Relaxed surfaces of HgSn13Se26 (R-3)

Miller indices refer to the conventional cell with roughly a = 13.9 Å, c = 19.4 Å. A slab's termination, or an adsorbate's site, needn't be the most stable one. Unless it was free, the lattice is the bulk crystal's, which may come from another functional.

A (10-11) slab (2 Hg, 52 Se and 26 Sn atoms), relaxed in r2SCAN+rVV10 with the first 54 atoms held:
80
Lattice="10.2477 0 0 -0.8742 10.2103 0 0 0 36.5803" pbc="T T F"
Sn 2.006 9.753 11.633
Se 0.493 5.254 11.865
Hg 9.373 0.803 12.057
Se 7.132 6.562 12.25
Sn 5.619 2.062 12.482
Se 3.437 7.717 12.654
Se -0.201 8.852 13.001
Sn 8.533 4.499 13.28
Se 6.214 10.179 13.485
Se 3.444 1.131 13.779
Sn 1.269 6.757 14.008
Se 10.009 2.41 14.286
Se 6.355 3.574 14.619
Sn 4.002 9.276 14.846
Se 2.692 4.743 15.032
Se 9.266 5.998 15.39
Sn 7.798 1.511 15.646
Se 5.54 7.18 15.752
Se 1.874 8.353 16.169
Sn 0.473 3.946 16.453
Se 8.458 9.637 16.51
Se 5.647 0.592 16.975
Sn 3.375 6.309 17.147
Se 1.978 1.816 17.319
Se 8.54 2.981 17.784
Sn 6.278 8.672 17.84
Se 4.877 4.265 18.125
Se 1.211 5.438 18.541
Sn 10.075 0.897 18.648
Se 7.733 6.62 18.904
Se 4.059 7.875 19.262
Sn 2.749 3.342 19.448
Se 0.396 9.044 19.675
Se 6.989 10.208 20.008
Sn 5.482 5.861 20.285
Se 4.181 1.276 20.515
Se 0.537 2.439 20.809
Sn 8.465 8.119 21.014
Se 6.952 3.766 21.293
Se 3.313 4.901 21.639
Sn 2.006 0.346 21.812
Se -0.381 6.056 22.044
Hg 8.499 1.605 22.236
Se 6.258 7.364 22.429
Sn 4.745 2.865 22.66
Se 2.563 8.52 22.833
Se 9.172 9.655 23.18
Sn 7.659 5.301 23.459
Se 6.214 0.771 23.664
Se 2.57 1.934 23.958
Sn 0.395 7.56 24.187
Se 9.135 3.213 24.465
Se 5.48 4.376 24.798
Sn 3.127 10.079 25.025
Se 2.241 1.605 7.226
Se 5.247 4.077 7.932
Se 8.392 5.998 8.704
Sn 0.902 0.253 8.868
Sn 3.695 2.572 9.308
Se 1.315 8.274 9.457
Se 8.002 9.626 9.601
Sn 6.471 4.95 10.081
Se 5.035 0.494 10.264
Se 1.488 1.821 10.846
Sn 9.279 7.311 10.77
Se 7.817 2.929 11.093
Se 4.219 4.158 11.496
Se 1.759 5.496 25.226
Se 8.362 6.907 25.548
Se 4.578 7.835 25.699
Sn 7.022 2.297 25.93
Se 1.017 9.171 26.406
Sn 9.685 4.945 26.678
Se 8.358 0.129 26.988
Se 4.756 1.346 27.199
Sn 2.442 7.149 27.299
Sn 5.278 9.383 27.648
Se 7.767 3.802 27.943
Se 0.756 5.822 28.737
Se 3.962 7.998 29.315

A (12-32) slab (3 Hg, 78 Se and 39 Sn atoms), relaxed in r2SCAN+rVV10 with the first 45 atoms held:
120
Lattice="15.0979 0 0 1.1868 17.1965 0 0 0 26.5807" pbc="T T F"
Sn 10.874 16.744 11.054
Se 9.148 5.535 11.242
Se 9.855 14.196 11.237
Sn 8.142 3.012 11.364
Hg 8.736 11.611 11.364
Se 7.137 0.49 11.487
Se 7.616 9.025 11.492
Sn 6.597 6.477 11.675
Se 6.134 12.609 11.802
Se 5.654 3.987 11.863
Sn 5.118 10.061 11.976
Se 4.146 7.555 12.207
Se 4.78 16.143 12.171
Sn 3.635 13.648 12.289
Se 2.087 2.55 12.494
Se 2.687 11.094 12.484
Sn 1.134 0.001 12.716
Se 0.568 6.007 12.715
Se 1.225 14.673 12.806
Sn 14.645 3.463 12.896
Se 13.683 0.958 13.087
Se 14.282 9.527 13.133
Sn 13.166 7.038 13.206
Se 12.187 4.509 13.402
Se 12.834 13.127 13.429
Sn 11.854 10.598 13.625
Se 10.739 8.109 13.698
Se 11.338 16.678 13.744
Sn 10.375 14.173 13.935
Se 8.698 2.962 14.025
Sn 7.602 0.438 14.115
Se 9.354 11.629 14.116
Se 7.236 6.541 14.347
Se 7.835 15.085 14.337
Sn 6.288 3.988 14.542
Se 5.777 10.081 14.624
Se 5.143 1.493 14.66
Sn 4.804 7.574 14.855
Se 3.788 5.027 15.029
Se 4.269 13.649 14.968
Sn 3.325 11.158 15.156
Se 2.306 8.61 15.339
Se 2.786 17.146 15.344
Hg 1.187 6.025 15.467
Sn 1.78 14.623 15.467
Se 1.155 10.869 6.491
Hg 0.35 0.076 6.864
Se 15.055 14.57 6.981
Se 14.873 6.328 7.183
Se 12.449 1.006 7.357
Sn 15.299 8.763 7.508
Se 10.892 4.54 7.647
Se 9.234 7.982 7.79
Se 12.96 9.823 7.836
Sn 14.296 12.204 7.754
Se 11.797 13.334 8.108
Sn 13.003 15.79 8.111
Sn 10.308 2.124 8.392
Se 7.913 11.531 8.386
Se 10.437 16.773 8.371
Se 6.328 15.033 8.459
Se 7.705 3.039 8.685
Sn 8.731 5.577 8.66
Se 3.697 1.375 8.75
Sn 7.157 9.043 8.907
Se 6.111 6.517 9.003
Se 4.638 10.097 9.244
Sn 5.668 12.657 9.217
Se 2.572 4.947 9.506
Se 3.145 13.642 9.598
Sn 4.265 16.188 9.59
Sn 15.277 5.97 9.849
Sn 1.712 2.548 9.919
Se 1.122 8.638 9.942
Se 14.238 3.437 10.148
Se 1.755 17.173 10.062
Se 14.818 12.128 10.327
Se 12.737 7.035 10.531
Sn 13.749 9.544 10.508
Se 13.414 15.684 10.697
Sn 12.35 13.179 10.759
Se 11.293 10.642 10.939
Se 10.694 2.06 10.995
Se 15.846 12.062 15.543
Se 15.243 3.407 15.564
Sn 14.156 0.88 15.76
Se 14.32 15.572 15.811
Se 13.671 7.034 15.931
Sn 12.776 4.479 16.001
Se 11.656 1.988 16.174
Se 12.269 10.565 16.376
Se 10.264 5.402 16.526
Sn 11.067 8.094 16.573
Se 10.865 14.176 16.568
Sn 9.732 11.581 16.709
Se 8.168 0.464 16.819
Sn 8.303 15.13 16.932
Se 8.751 9.184 16.989
Sn 5.637 1.425 17.237
Se 6.769 3.976 17.221
Sn 4.25 4.976 17.605
Se 5.274 7.527 17.595
Se 3.796 11.112 17.819
Se 7.732 12.764 17.847
Sn 2.755 8.593 17.918
Se 6.184 16.226 17.982
Sn 1.153 12.04 18.126
Se 2.191 14.55 18.128
Se 3.593 2.604 18.382
Se 1.981 6.098 18.404
Sn 14.652 15.5 18.414
Se 14.633 0.758 18.492
Se 13.517 4.265 18.621
Sn 12.148 1.823 18.738
Sn 11.175 5.311 18.965
Se 15.76 9.647 19.021
Se 14.102 13.103 19.181
Se 11.518 7.748 19.279
Se 12.519 16.658 19.4
Se 10.283 3.187 20.037
